Relaxed crystal structures

ScRhGa (Pnma), relaxed in r2SCAN:
{"group": "Pnma", "cell": {"a": 6.317, "b": 4.276, "c": 7.444}, "sites": [["Sc", "4c", 0.0234, 0.25, 0.6875], ["Rh", "4c", 0.2595, 0.25, 0.3921], ["Ga", "4c", 0.1601, 0.25, 0.0672]]}

TiIrGa (Pnma), relaxed in r2SCAN:
{"group": "Pnma", "cell": {"a": 5.545, "b": 4.238, "c": 7.78}, "sites": [["Ti", "4c", 0.0703, 0.25, 0.6525], ["Ir", "4c", 0.2354, 0.25, 0.3387], ["Ga", "4c", 0.1504, 0.25, 0.0211]]}
